Relaxed point defects in Ag2Ga2SeS3 (C2)

Each is one defect in a periodic cell, named by the atoms that it adds and removes. Nearby atoms may have rearranged, and its site needn't be the most stable one. Unless it was free, the lattice is the bulk crystal's, which may come from another functional.

Hg in place of one Ga atom (Ag12Ga11HgS18Se6, charge -1), loosely relaxed in r2SCAN:
48
Lattice="3.2289 -8.6473 5.1321 3.2289 8.6473 5.1321 -5.5389 0 10.3587" pbc="T T T"
S 1.054 -1.488 3.627
S 1.112 4.343 3.863
Ag -0.813 0.015 4.542
Se 3.189 1.172 5.112
Ag 1.15 -2.857 5.798
Ag 1.296 2.878 5.912
S -0.572 1.339 6.695
Hg 3.662 -5.874 7.088
Ga 3.696 -0.11 7.061
Ga 3.703 5.723 7.085
S 1.847 -1.318 7.698
S 1.62 -7.243 7.753
S 1.889 4.498 7.771
Ga -0.065 -5.936 8.4
Ga 0.033 -0.104 8.374
Ga 0.017 5.662 8.384
S 4.31 1.35 8.715
S -1.667 -1.557 8.847
S -1.663 4.182 8.849
Ag -3.47 0.024 9.624
Ag 2.527 2.907 9.646
Ag 2.469 -2.787 9.65
Se 0.504 -4.56 10.303
Se 0.569 1.195 10.32
Se 0.46 6.974 10.347
Ag 4.422 -0.027 10.853
Ag -1.462 -2.92 11.01
Ag -1.379 2.889 11.027
S 2.619 -1.557 11.849
S -3.132 1.252 11.776
S 2.606 4.198 11.847
Ga 0.933 -5.861 12.269
Ga 0.914 -0.111 12.312
Ga 0.921 5.662 12.302
S -0.925 -7.045 12.88
S -0.869 -1.381 12.927
S -0.948 4.514 12.914
Ga -2.774 -5.797 13.459
Ga -2.707 -0.133 13.474
Ga -2.781 5.722 13.617
S 1.395 1.339 14.016
Ag -0.289 -2.955 14.828
Ag -0.463 2.889 14.773
Se -2.413 -4.407 15.318
Se -2.251 7.083 15.514
Ag 1.706 -0.024 16.152
S -0.168 4.254 16.88
S -0.138 -1.562 16.982

Hg in place of one Ga atom (Ag12Ga11HgS18Se6, charge +1), loosely relaxed in r2SCAN:
48
Lattice="3.2289 -8.6473 5.1321 3.2289 8.6473 5.1321 -5.5389 0 10.3587" pbc="T T T"
Hg 1.392 2.771 2.578
S 1.146 -1.515 3.621
S 1.053 4.559 4.096
Ag -0.692 -0.509 4.871
Se 2.704 -4.956 5.522
Ag 1.06 -2.864 5.728
Ag 1.338 2.765 5.949
S -0.637 1.324 6.596
S 1.881 -6.516 6.997
Ga 3.624 -0.176 7.042
Ga 3.711 5.7 7.096
S 1.754 -1.331 7.625
S 1.874 4.522 7.749
Ga -0.062 -5.71 8.094
Ga -0.046 -0.096 8.316
Ga -0.002 5.67 8.335
S 4.163 1.214 8.747
S -1.71 -1.581 8.828
S -1.691 4.16 8.756
Ag -3.49 0.035 9.476
Ag 2.343 2.786 9.497
Ag 2.208 -2.708 9.642
Se 0.442 -4.592 10.176
Se 0.417 1.179 10.281
Se 0.213 7.033 10.318
Ag -1.489 -2.941 10.977
Ag 4.478 -0.021 10.985
Ag -1.425 3.037 11.014
S 2.387 4.308 11.612
S -2.995 1.092 11.719
S 2.686 -1.518 11.79
Ga 0.858 -5.871 12.169
Ga 0.946 -0.115 12.224
Ga 0.756 5.73 12.273
S -1.009 -6.987 12.91
S -0.764 -1.476 12.929
S -0.99 4.482 13.042
Ga -2.558 -0.219 13.508
Ga -2.954 -5.936 13.589
Ga -2.74 5.801 13.733
S 1.617 1.364 13.844
Ag 0.044 -2.777 14.922
Ag -0.194 2.846 14.877
Se -2.221 1.166 15.448
Se -2.18 7.152 15.593
Ag 1.495 0.183 16.126
S -0.16 -1.592 17.037
S -0.132 4.223 17.056

Hg in place of one Ga atom (Ag12Ga11HgS18Se6, atomic moments summing to 0.8 μB), loosely relaxed in r2SCAN:
48
Lattice="3.2289 -8.6473 5.1321 3.2289 8.6473 5.1321 -5.5389 0 10.3587" pbc="T T T"
S 1.059 -1.495 3.619
S 1.107 4.366 3.878
Ag -0.814 -0.007 4.547
Se 3.21 1.18 5.112
Ag 1.172 -2.856 5.743
Ag 1.319 2.872 5.896
S -0.555 1.339 6.693
Hg 3.718 -5.866 7.122
Ga 3.693 -0.111 7.069
Ga 3.699 5.708 7.067
S 1.847 -1.341 7.687
S 1.67 -7.235 7.765
S 1.88 4.491 7.768
Ga -0.039 -5.938 8.397
Ga 0.027 -0.124 8.364
Ga 0.011 5.667 8.38
S 4.307 1.336 8.736
S -1.68 -1.568 8.847
S -1.685 4.198 8.863
Ag 2.433 -2.809 9.65
Ag -3.481 0.016 9.628
Ag 2.55 2.924 9.649
Se 0.498 -4.571 10.315
Se 0.591 1.183 10.305
Se 0.46 6.971 10.345
Ag 4.439 -0.026 10.894
Ag -1.469 -2.93 11
Ag -1.331 2.842 10.991
S 2.625 -1.556 11.832
S -3.113 1.245 11.769
S 2.632 4.203 11.845
Ga 0.94 -5.87 12.282
Ga 0.93 -0.103 12.316
Ga 0.918 5.649 12.293
S -0.919 -7.055 12.893
S -0.862 -1.378 12.906
S -0.955 4.489 12.894
Ga -2.78 -5.822 13.459
Ga -2.689 -0.136 13.489
Ga -2.766 5.729 13.596
S 1.423 1.336 14.019
Ag -0.313 -2.943 14.808
Ag -0.424 2.901 14.764
Se -2.403 -4.424 15.332
Se -2.249 7.081 15.504
Ag 1.712 -0.025 16.163
S -0.165 4.241 16.891
S -0.144 -1.563 16.967

Be in place of one Ga atom (Ag12BeGa11S18Se6, charge -1), relaxed in r2SCAN:
48
Lattice="3.2289 -8.6473 5.1321 3.2289 8.6473 5.1321 -5.5389 0 10.3587" pbc="T T T"
S 1.014 4.149 3.504
S 1.057 -1.547 3.663
Ag -0.791 0.071 4.425
Se 3.226 1.225 5.134
Se 3.211 6.944 5.111
Se 3.287 -4.668 5.253
Ag 1.237 2.941 5.72
Ag 1.354 -2.96 5.795
S -0.586 1.356 6.657
Be 3.7 -5.892 7.126
Ga 3.692 -0.091 7.093
Ga 3.687 5.673 7.097
S 1.963 -6.963 7.683
S 1.843 -1.307 7.716
S 1.835 4.449 7.706
Ga 0.088 -5.872 8.324
Ga -0.001 -0.095 8.343
Ga -0.004 5.669 8.343
S -1.74 -1.516 8.827
S 4.286 1.338 8.793
S -1.727 4.24 8.837
Ag 2.491 -2.938 9.601
Ag 2.44 2.891 9.637
Ag -3.582 0.054 9.756
Se 0.448 -4.543 10.316
Se 0.437 1.228 10.312
Se 0.489 6.988 10.3
Ag -1.523 -2.864 11.008
Ag 4.529 0.038 11.014
Ag -1.603 2.844 11.018
S 2.639 -1.54 11.774
S 2.647 4.245 11.804
S -3.496 1.411 11.898
Ga 0.92 -5.856 12.28
Ga 0.923 -0.095 12.269
Ga 0.914 5.669 12.276
S -0.923 -7.066 12.905
S -0.937 -1.274 12.916
S -0.924 4.449 12.896
Ga -2.811 -0.046 13.494
Ga -2.828 5.607 13.513
Ga -2.75 -5.834 13.611
S 1.56 1.352 13.94
Ag -0.437 -2.92 14.819
Ag -0.306 2.88 14.819
Ag 1.734 0.004 16.124
S -0.127 -1.529 16.974
S -0.131 4.221 17.009

Be in place of one Ga atom (Ag12BeGa11S18Se6, charge +1, atomic moments summing to 1.5 μB), relaxed in r2SCAN:
48
Lattice="3.2289 -8.6473 5.1321 3.2289 8.6473 5.1321 -5.5389 0 10.3587" pbc="T T T"
S 1.002 4.157 3.507
S 1.041 -1.528 3.656
Ag -0.808 0.064 4.423
Se 3.226 1.253 5.143
Se 3.217 6.949 5.115
Se 3.264 -4.655 5.264
Ag 1.243 2.949 5.698
Ag 1.335 -2.923 5.76
S -0.585 1.351 6.642
Be 3.706 -5.892 7.139
Ga 3.683 -0.089 7.102
Ga 3.681 5.656 7.102
S 1.969 -6.974 7.671
S 1.847 -1.33 7.719
S 1.821 4.435 7.696
Ga 0.082 -5.87 8.323
Ga 0.002 -0.095 8.346
Ga -0.019 5.661 8.346
S -1.743 -1.521 8.837
S 4.292 1.329 8.814
S -1.763 4.238 8.844
Ag 2.499 -2.933 9.625
Ag 2.454 2.904 9.617
Ag -3.56 0.037 9.778
Se 0.452 -4.545 10.315
Se 0.446 1.243 10.301
Se 0.477 6.982 10.301
Ag -1.51 -2.851 11.006
Ag 4.528 0.03 11.012
Ag -1.585 2.84 11.009
S 2.638 -1.538 11.767
S 2.665 4.247 11.791
S -3.49 1.422 11.89
Ga 0.916 -5.87 12.278
Ga 0.923 -0.076 12.26
Ga 0.912 5.658 12.277
S -0.922 -7.087 12.929
S -0.934 -1.266 12.92
S -0.928 4.424 12.898
Ga -2.805 -0.033 13.506
Ga -2.816 5.609 13.503
Ga -2.753 -5.843 13.6
S 1.57 1.343 13.958
Ag -0.452 -2.916 14.818
Ag -0.275 2.883 14.823
Ag 1.738 0.002 16.137
S -0.139 -1.535 16.956
S -0.119 4.224 17.012

Be in place of one Ga atom (Ag12BeGa11S18Se6, atomic moments summing to 0.8 μB), relaxed in r2SCAN:
48
Lattice="3.2289 -8.6473 5.1321 3.2289 8.6473 5.1321 -5.5389 0 10.3587" pbc="T T T"
S 1.013 4.156 3.507
S 1.058 -1.535 3.665
Ag -0.795 0.065 4.421
Se 3.23 1.246 5.149
Se 3.275 -4.664 5.261
Ag 1.247 2.958 5.713
Ag 1.365 -2.92 5.786
S -0.579 1.355 6.649
Be 3.708 -5.891 7.14
Ga 3.695 -0.079 7.108
Ga 3.685 5.662 7.104
S 1.973 -6.961 7.683
S 1.855 -1.313 7.732
S 1.827 4.445 7.711
Ga 0.093 -5.864 8.328
Ga -0.013 5.668 8.349
Ga 0.005 -0.09 8.35
S -1.732 -1.516 8.837
S 4.297 1.336 8.817
S -1.75 4.244 8.844
Ag 2.503 -2.942 9.628
Ag 2.445 2.899 9.636
Ag -3.567 0.047 9.769
Se 0.456 -4.543 10.324
Se 0.443 1.241 10.31
Se 0.484 6.986 10.305
Ag -1.507 -2.852 11.014
Ag 4.542 0.031 11.03
Ag -1.593 2.846 11.018
S 2.64 -1.534 11.773
S 2.674 4.254 11.8
S -3.49 1.419 11.897
Ga 0.923 -5.865 12.284
Ga 0.926 -0.079 12.267
Ga 0.926 5.667 12.281
S -0.921 -7.075 12.923
S -0.931 -1.263 12.924
S -0.915 4.443 12.898
Ga -2.801 -0.027 13.511
Ga -2.81 5.609 13.512
Ga -2.752 -5.837 13.602
S 1.575 1.352 13.952
Ag -0.451 -2.912 14.825
Ag -0.282 2.885 14.821
Se -2.316 6.948 15.477
Ag 1.74 0.01 16.135
S -0.127 -1.528 16.969
S -0.119 4.227 17.011

As in place of one Se atom (Ag24AsGa24S36Se11, charge -1), relaxed in r2SCAN:
96
Lattice="-8.7678 8.6473 5.2265 8.7678 8.6473 -5.2265 -6.4578 5.7649 -10.2643" pbc="T T T"
Ga -0.907 11.433 -12.285
Ga -0.915 17.177 -12.276
S -2.602 9.985 -11.815
S 3.372 12.857 -11.842
S -2.649 15.748 -11.795
Ag 1.529 14.422 -11.004
Ag -4.493 17.291 -10.955
Ag -4.517 11.457 -10.949
As -6.451 9.989 -10.266
Se -0.445 12.742 -10.316
Ag 3.564 11.522 -9.663
Ag -2.48 8.644 -9.629
Ag -2.424 14.406 -9.63
S -4.295 7.095 -8.754
S 1.713 9.982 -8.82
S -4.26 12.885 -8.758
S -4.277 18.63 -8.785
Ga -6.018 8.628 -8.403
Ga -0.01 11.423 -8.355
Ga -6.003 14.29 -8.307
Ga -5.988 20.085 -8.315
S -7.83 7.356 -7.651
S -1.852 10.227 -7.721
S -7.864 13.103 -7.691
S -1.843 15.993 -7.722
S -7.825 18.877 -7.684
Ga -3.687 5.671 -7.096
Ga 2.3 8.541 -7.13
Ga -3.714 11.421 -7.077
Ga 2.312 14.303 -7.134
Ga -3.697 17.188 -7.091
Ga -9.687 14.314 -7.04
S 0.587 7.094 -6.658
S 6.598 9.975 -6.739
S 0.591 12.861 -6.666
S -5.389 9.967 -6.59
S -11.421 12.885 -6.569
S -5.42 15.75 -6.624
Ag 4.79 11.534 -5.865
Ag -1.26 8.646 -5.816
Ag -7.231 11.523 -5.798
Ag -1.246 14.413 -5.819
Ag -7.257 17.3 -5.771
Ag -13.252 14.47 -5.72
Se 2.784 9.871 -5.187
Se -3.23 6.978 -5.13
Se -9.226 9.864 -5.09
Se -3.214 12.747 -5.125
Se -9.239 15.64 -5.08
Se -3.237 18.502 -5.14
Ag 0.768 5.747 -4.471
Ag 6.796 8.704 -4.541
Ag 0.795 11.517 -4.492
Ag -5.208 14.395 -4.46
Ag -5.203 8.63 -4.431
Ag -11.2 11.527 -4.409
S -1.07 4.194 -3.665
S 4.961 7.124 -3.695
S -7.054 7.097 -3.59
S -1.051 9.984 -3.638
S -7.062 12.864 -3.61
S -1.065 15.744 -3.644
Ga -2.745 5.654 -3.183
Ga 3.222 8.547 -3.224
Ga -2.77 11.428 -3.171
Ga -2.78 17.196 -3.166
Ga -8.767 8.552 -3.134
Ga -8.775 14.311 -3.131
S 1.397 7.337 -2.581
S 1.358 13.109 -2.585
S -4.634 15.979 -2.555
S -4.611 4.463 -2.542
S -4.618 10.232 -2.536
S -10.61 13.1 -2.499
Ga -0.463 8.523 -1.955
Ga -0.436 2.853 -1.858
Ga -6.462 11.442 -1.91
Ga -0.476 14.32 -1.946
S -2.199 7.114 -1.497
S -2.188 12.87 -1.476
S -8.171 9.984 -1.444
Ag -4.028 8.647 -0.633
Ag -10.019 11.517 -0.597
Ag -4.028 14.427 -0.632
Se 0.002 9.85 0
Se -5.999 12.753 0.047
Se -0.001 15.646 0.001
Se -6.008 6.974 0.052
Ag -1.944 5.66 0.693
Ag -7.983 8.645 0.738
Ag -1.966 11.519 0.689
S -3.816 9.987 1.533
S -3.866 4.214 1.553
Ga -5.558 5.665 2.022
Ga -5.549 11.42 2.01
S -7.394 10.233 2.61

As in place of one Se atom (Ag24AsGa24S36Se11, charge +1), relaxed in r2SCAN:
96
Lattice="-8.7678 8.6473 5.2265 8.7678 8.6473 -5.2265 -6.4578 5.7649 -10.2643" pbc="T T T"
Ga -0.952 11.435 -12.256
Ga -0.874 17.187 -12.262
S -2.716 9.985 -11.774
S 3.355 12.867 -11.839
S -2.627 15.773 -11.807
Ag 1.518 14.407 -10.988
Ag -4.534 11.516 -10.903
Ag -4.467 17.302 -10.942
Se -0.47 12.755 -10.311
Se -6.455 21.391 -10.262
Ag 3.567 11.519 -9.673
Ag -2.393 8.628 -9.609
Ag -2.451 14.415 -9.639
S -4.29 7.129 -8.788
S 1.717 9.99 -8.818
S -4.284 12.875 -8.768
S -4.298 18.628 -8.767
Ga -6.02 8.592 -8.34
Ga 0.002 11.436 -8.347
Ga -6.021 14.33 -8.307
Ga -6.016 20.079 -8.297
S -7.827 7.331 -7.673
S -1.841 10.23 -7.721
S -7.872 13.121 -7.689
S -1.856 15.985 -7.737
S -7.877 18.873 -7.663
Ga -3.708 5.675 -7.108
Ga 2.306 8.542 -7.136
Ga -3.691 11.411 -7.061
Ga 2.306 14.313 -7.137
Ga -3.698 17.192 -7.085
Ga -9.712 14.329 -7.019
S 0.591 7.095 -6.651
S 6.583 9.994 -6.708
S 0.588 12.877 -6.659
S -5.397 9.973 -6.581
S -11.413 12.868 -6.559
S -5.411 15.74 -6.609
Ag 4.722 11.521 -5.873
Ag -1.253 8.646 -5.828
Ag -7.23 11.539 -5.797
Ag -1.246 14.433 -5.817
Ag -7.233 17.311 -5.767
Ag -13.253 14.42 -5.717
Se 2.76 9.874 -5.183
Se -3.239 6.99 -5.144
Se -9.215 9.878 -5.088
Se -3.22 12.757 -5.131
Se -9.2 15.638 -5.076
Se -3.228 18.501 -5.127
Ag 0.775 5.763 -4.463
Ag 6.793 8.642 -4.539
Ag 0.788 11.53 -4.493
Ag -5.2 8.643 -4.408
Ag -11.21 11.503 -4.397
Ag -5.206 14.404 -4.435
S -1.075 4.206 -3.689
S 4.948 7.099 -3.697
S -1.057 9.983 -3.657
S -7.05 7.102 -3.598
S -7.055 12.861 -3.609
S -1.038 15.75 -3.644
Ga -2.781 5.646 -3.214
Ga 3.251 8.566 -3.238
Ga -2.766 11.438 -3.172
Ga -2.764 17.189 -3.163
Ga -8.769 8.542 -3.135
Ga -8.771 14.306 -3.118
S 1.407 7.364 -2.575
S 1.424 13.104 -2.6
S -4.621 4.46 -2.543
S -4.604 10.228 -2.516
S -10.629 13.111 -2.512
S -4.614 15.983 -2.535
Ga -0.442 8.578 -1.96
Ga -0.434 14.312 -1.962
Ga -0.464 2.819 -1.929
Ga -6.471 11.429 -1.909
S -2.18 7.113 -1.504
S -2.158 12.87 -1.487
S -8.183 9.976 -1.437
Ag -4.005 8.654 -0.621
Ag -10.037 11.513 -0.63
Ag -4.016 14.398 -0.637
As -0.009 4.217 -0.007
Se -5.984 6.992 0.048
Se -0.002 9.886 0.002
Se -6.01 12.759 0.045
Ag -1.934 5.768 0.621
Ag -7.972 8.639 0.731
Ag -1.989 11.533 0.687
S -3.737 4.234 1.513
S -3.833 10.005 1.548
Ga -5.507 5.676 1.996
Ga -5.588 11.419 1.993
S -7.406 10.219 2.638

As in place of one Se atom (Ag24AsGa24S36Se11, atomic moments summing to 0.6 μB), relaxed in r2SCAN:
96
Lattice="-8.7678 8.6473 5.2265 8.7678 8.6473 -5.2265 -6.4578 5.7649 -10.2643" pbc="T T T"
Ga -0.942 11.432 -12.26
Ga -0.895 17.182 -12.267
S -2.686 9.993 -11.787
S 3.359 12.862 -11.842
S -2.637 15.762 -11.807
Ag 1.523 14.412 -10.993
Ag -4.519 11.529 -10.906
Ag -4.476 17.301 -10.945
Se -0.461 12.745 -10.309
Se -6.454 21.397 -10.264
Ag 3.564 11.52 -9.67
Ag -2.448 8.632 -9.619
Ag -2.434 14.416 -9.634
S -4.292 7.101 -8.776
S 1.716 9.985 -8.819
S -4.272 12.88 -8.754
S -4.293 18.632 -8.772
Ga -6.005 8.587 -8.346
Ga -0.004 11.425 -8.349
Ga -6.009 14.315 -8.305
Ga -6.012 20.079 -8.305
S -7.828 7.342 -7.667
S -1.849 10.223 -7.722
S -7.857 13.113 -7.678
S -1.851 15.993 -7.727
S -7.865 18.874 -7.67
Ga -3.696 5.667 -7.098
Ga 2.305 8.539 -7.134
Ga -3.699 11.413 -7.065
Ga 2.308 14.306 -7.136
Ga -3.697 17.194 -7.085
Ga -9.698 14.321 -7.031
S 0.589 7.095 -6.66
S 6.596 9.98 -6.717
S 0.589 12.866 -6.662
S -5.391 9.966 -6.583
S -11.408 12.867 -6.572
S -5.414 15.747 -6.616
Ag 4.759 11.523 -5.872
Ag -1.253 8.645 -5.819
Ag -7.228 11.526 -5.786
Ag -1.245 14.423 -5.819
Ag -7.248 17.303 -5.768
Ag -13.247 14.43 -5.728
Se 2.772 9.868 -5.183
Se -3.234 6.981 -5.137
Se -9.222 9.868 -5.089
Se -3.218 12.751 -5.128
Se -9.224 15.637 -5.08
Se -3.23 18.505 -5.13
Ag 0.768 5.752 -4.477
Ag 6.794 8.656 -4.536
Ag 0.794 11.523 -4.491
Ag -5.202 8.635 -4.413
Ag -11.21 11.515 -4.403
Ag -5.208 14.4 -4.447
S -1.071 4.197 -3.676
S 4.947 7.106 -3.69
S -7.055 7.098 -3.594
S -1.054 9.985 -3.647
S -7.057 12.864 -3.605
S -1.05 15.75 -3.644
Ga -2.765 5.646 -3.201
Ga 3.233 8.552 -3.229
Ga -2.768 11.433 -3.171
Ga -2.772 17.192 -3.167
Ga -8.769 8.547 -3.133
Ga -8.773 14.308 -3.127
S 1.389 7.348 -2.588
S 1.399 13.108 -2.595
S -4.616 4.458 -2.543
S -4.611 10.233 -2.527
S -10.62 13.106 -2.507
S -4.62 15.983 -2.544
Ga -0.458 8.553 -1.959
Ga -0.451 14.316 -1.957
Ga -0.452 2.818 -1.917
Ga -6.465 11.436 -1.908
S -2.19 7.112 -1.51
S -2.168 12.87 -1.485
S -8.174 9.981 -1.442
Ag -4.019 8.655 -0.627
Ag -10.027 11.516 -0.618
Ag -4.016 14.413 -0.636
As -0.001 4.199 0
Se -5.993 6.98 0.047
Se 0.002 9.865 -0.001
Se -6.002 12.757 0.047
Ag -1.945 5.759 0.642
Ag -7.976 8.641 0.73
Ag -1.978 11.526 0.684
S -3.776 4.227 1.525
S -3.824 9.998 1.544
Ga -5.523 5.665 1.999
Ga -5.563 11.424 1.998
S -7.395 10.226 2.626

Ge in place of one Se atom (Ag12Ga12GeS18Se5, charge -2), relaxed in r2SCAN:
48
Lattice="3.2289 -8.6473 5.1321 3.2289 8.6473 5.1321 -5.5389 0 10.3587" pbc="T T T"
S 1.046 -1.551 3.624
S 1.072 4.189 3.729
Ag -0.793 -0.029 4.491
Ag 1.24 -3.044 5.848
Ag 1.315 2.845 5.856
S -0.579 1.33 6.647
Ga 3.639 -5.728 6.939
Ga 3.754 5.676 7.041
Ga 3.669 -0.15 7.11
S 1.775 -1.329 7.698
S 1.911 4.475 7.712
S 1.843 -7.059 7.774
Ga 0.054 5.662 8.299
Ga -0.001 -5.882 8.362
Ga -0.006 -0.081 8.367
S 4.299 1.314 8.719
S -1.742 -1.518 8.846
S -1.611 4.194 8.778
Ag 2.466 -2.885 9.588
Ag 2.559 2.904 9.616
Ag -3.563 0.122 9.678
Se 0.46 -4.54 10.306
Se 0.467 1.272 10.304
Se 0.462 6.949 10.303
Ag 4.485 0.112 10.938
Ag -1.547 -2.894 11.018
Ag -1.62 2.885 10.998
S 2.659 -1.52 11.766
S 2.53 4.197 11.837
S -3.376 1.313 11.901
Ga 0.925 -0.08 12.246
Ga 0.92 -5.881 12.251
Ga 0.863 5.666 12.312
S -0.924 -7.062 12.832
S -0.858 -1.33 12.902
S -0.993 4.477 12.894
Ga -2.752 -0.156 13.506
Ga -2.836 5.675 13.572
Ga -2.718 -5.73 13.677
S 1.497 1.33 13.967
Ag -0.303 -3.012 14.769
Ag -0.391 2.853 14.753
Ge -2.297 -4.284 15.485
Se -2.307 1.139 15.485
Se -2.308 7.029 15.485
Ag 1.72 -0.037 16.118
S -0.155 4.188 16.887
S -0.13 -1.546 16.994

Ge in place of one Se atom (Ag12Ga12GeS18Se5, charge +2), loosely relaxed in r2SCAN:
48
Lattice="3.2289 -8.6473 5.1321 3.2289 8.6473 5.1321 -5.5389 0 10.3587" pbc="T T T"
S 1.265 -1.617 3.544
S 1.106 4.187 3.864
Ag -0.487 -0.276 4.709
Ge 2.372 -4.956 5.483
Ag 1.228 -2.518 5.763
Ag 1.286 2.805 6.044
S 0.242 -4.799 6.306
S -0.667 1.344 6.674
Ga 3.645 -0.167 7.045
Ga 3.656 5.674 6.991
Ga 3.713 -5.87 7.331
S 1.801 -1.295 7.822
S 1.842 4.548 7.785
S 2.071 -7.344 7.984
Ga 0.277 -6.011 8.344
Ga -0.062 5.7 8.294
Ga -0.039 -0.016 8.382
S 4.255 1.233 8.728
S -1.713 -1.528 8.901
Ag 2.306 2.705 9.387
Ag -3.563 0.077 9.64
Ag 2.448 -2.924 9.661
Se 0.438 -4.549 10.238
Se 0.422 7.122 10.237
Se 0.37 1.294 10.329
Ag 4.567 0.137 11.009
Ag -1.571 3.026 10.981
Ag -1.539 -2.955 11.052
S 2.7 -1.485 11.737
S -3.353 1.437 11.812
Ga 0.828 -5.833 12.226
Ga 0.994 -0.054 12.208
Ga 0.447 6.159 12.342
S -0.874 -1.249 12.795
S -1.044 -6.955 12.947
S -0.925 4.511 12.917
Ga -2.979 -5.773 13.456
Ga -2.672 -0.006 13.452
Ga -2.827 5.651 13.599
S 1.457 -4.385 13.921
S 1.618 1.394 13.873
Ag -0.076 -2.584 14.723
Ag -0.281 2.767 14.726
Se -2.312 1.206 15.48
Se -2.308 7.059 15.462
Ag 1.586 0.083 16.151
S -0.228 4.206 16.829
S -0.204 -1.648 16.96

Ge in place of one Se atom (Ag12Ga12GeS18Se5, charge +1, atomic moments summing to 0.7 μB), relaxed in r2SCAN:
48
Lattice="3.2289 -8.6473 5.1321 3.2289 8.6473 5.1321 -5.5389 0 10.3587" pbc="T T T"
S 1.083 -1.578 3.615
S 1.164 4.203 3.781
Ag -0.742 -0.018 4.477
Ag 1.283 -2.805 5.755
Ag 1.257 2.812 5.916
S -0.478 -4.409 6.631
S -0.632 1.32 6.674
Ga 3.628 5.644 7.032
Ga 3.68 -0.082 7.106
Ga 3.728 -5.761 7.161
S 1.896 -7.058 7.73
S 1.853 -1.319 7.741
S 1.798 4.462 7.759
Ga 0.046 -5.877 8.359
Ga -0.015 -0.109 8.366
Ga -0.048 5.681 8.365
S -1.705 -1.567 8.841
S 4.304 1.341 8.786
Ag 2.492 -2.936 9.603
Ag -3.532 0.021 9.634
Ag 2.448 2.857 9.622
Se 0.463 -4.539 10.306
Se 0.46 1.223 10.305
Se 0.464 7.01 10.307
Ag -1.559 -2.942 11.013
Ag 4.459 0.019 10.98
Ag -1.521 2.854 10.989
S 2.626 -1.562 11.772
S -3.394 1.353 11.823
Ga 0.934 -0.105 12.247
Ga 0.968 5.677 12.248
Ga 0.872 -5.875 12.257
S -0.976 -7.051 12.892
S -0.934 -1.311 12.866
S -0.878 4.46 12.851
Ga -2.823 -5.765 13.463
Ga -2.756 -0.07 13.503
Ga -2.707 5.651 13.57
S 1.551 1.32 13.941
S 1.401 -4.404 13.982
Ag -0.332 2.816 14.7
Ag -0.377 -2.817 14.847
Ge -2.311 -4.443 15.484
Se -2.309 1.198 15.486
Se -2.309 7.032 15.483
Ag 1.683 -0.008 16.142
S -0.239 4.2 16.834
S -0.149 -1.573 16.986

Ge in place of one Se atom (Ag24Ga24GeS36Se11), relaxed in r2SCAN:
96
Lattice="-8.7678 8.6473 5.2265 8.7678 8.6473 -5.2265 -6.4578 5.7649 -10.2643" pbc="T T T"
Ga -0.863 17.182 -12.268
Ga -0.973 11.428 -12.247
S -2.763 10.013 -11.768
S 3.36 12.855 -11.842
S -2.632 15.781 -11.821
Ag 1.523 14.397 -10.987
Ag -4.519 11.642 -10.886
Ag -4.475 17.302 -10.944
Se -0.469 12.741 -10.305
Se -6.457 15.631 -10.263
Se -6.452 21.393 -10.261
Ag 3.564 11.515 -9.672
Ag -2.471 8.632 -9.609
Ag -2.426 14.433 -9.647
S -4.308 7.094 -8.784
S 1.714 9.986 -8.817
S -4.302 18.628 -8.771
S -4.25 12.896 -8.716
Ga -6.017 8.62 -8.369
Ga -0.006 11.422 -8.344
Ga -6.003 14.325 -8.299
Ga -6.021 20.076 -8.3
S -7.816 7.334 -7.65
S -1.849 10.222 -7.716
S -1.852 16 -7.732
S -7.888 18.878 -7.662
S -7.845 13.133 -7.643
Ga -3.699 5.664 -7.119
Ga 2.305 8.535 -7.136
Ga 2.314 14.303 -7.135
Ga -3.699 17.198 -7.083
Ga -3.694 11.401 -7.027
Ga -9.704 14.336 -7.02
S 0.588 7.094 -6.656
S 6.601 9.964 -6.716
S 0.592 12.867 -6.661
S -11.402 12.867 -6.576
S -5.416 15.754 -6.612
S -5.367 9.949 -6.545
Ag 4.779 11.52 -5.881
Ag -1.258 8.637 -5.816
Ag -7.198 11.508 -5.784
Ag -1.237 14.432 -5.824
Ag -7.251 17.308 -5.768
Ag -13.251 14.43 -5.741
Se -3.248 6.982 -5.156
Se 2.779 9.877 -5.192
Se -9.218 9.875 -5.091
Se -3.208 12.765 -5.115
Se -9.231 15.653 -5.073
Se -3.23 18.496 -5.124
Ag 0.736 5.736 -4.475
Ag 6.797 8.658 -4.523
Ag 0.799 11.527 -4.488
Ag -5.203 8.629 -4.378
Ag -11.217 11.505 -4.41
Ag -5.212 14.4 -4.446
S -1.092 4.169 -3.716
S 4.945 7.101 -3.686
S -1.056 9.994 -3.652
S -7.057 7.09 -3.594
S -7.06 12.864 -3.605
S -1.043 15.745 -3.643
Ga -2.764 5.626 -3.246
Ga 3.245 8.566 -3.24
Ga -2.765 11.444 -3.162
Ga -2.773 17.183 -3.157
Ga -8.765 8.547 -3.139
Ga -8.774 14.311 -3.126
S 1.382 7.371 -2.621
S 1.433 13.112 -2.602
S -4.613 4.455 -2.546
S -4.604 10.247 -2.508
S -10.621 13.104 -2.524
S -4.624 15.971 -2.539
Ga -0.456 8.568 -1.966
Ga -0.43 14.314 -1.96
Ga -0.458 2.847 -1.886
Ga -6.464 11.445 -1.902
S -2.202 7.124 -1.557
S -2.149 12.871 -1.477
S -8.163 9.974 -1.448
Ag -10.031 11.496 -0.653
Ag -4.016 8.662 -0.611
Ag -4.011 14.402 -0.632
Ge 0 4.312 -0.002
Se -5.983 6.98 0.048
Se -6.006 12.765 0.056
Ag -1.952 5.888 0.615
Ag -7.975 8.637 0.726
Ag -1.98 11.528 0.688
S -3.692 4.249 1.502
S -3.829 10.016 1.559
Ga -5.482 5.665 1.987
Ga -5.598 11.418 2.004
S -7.415 10.221 2.618
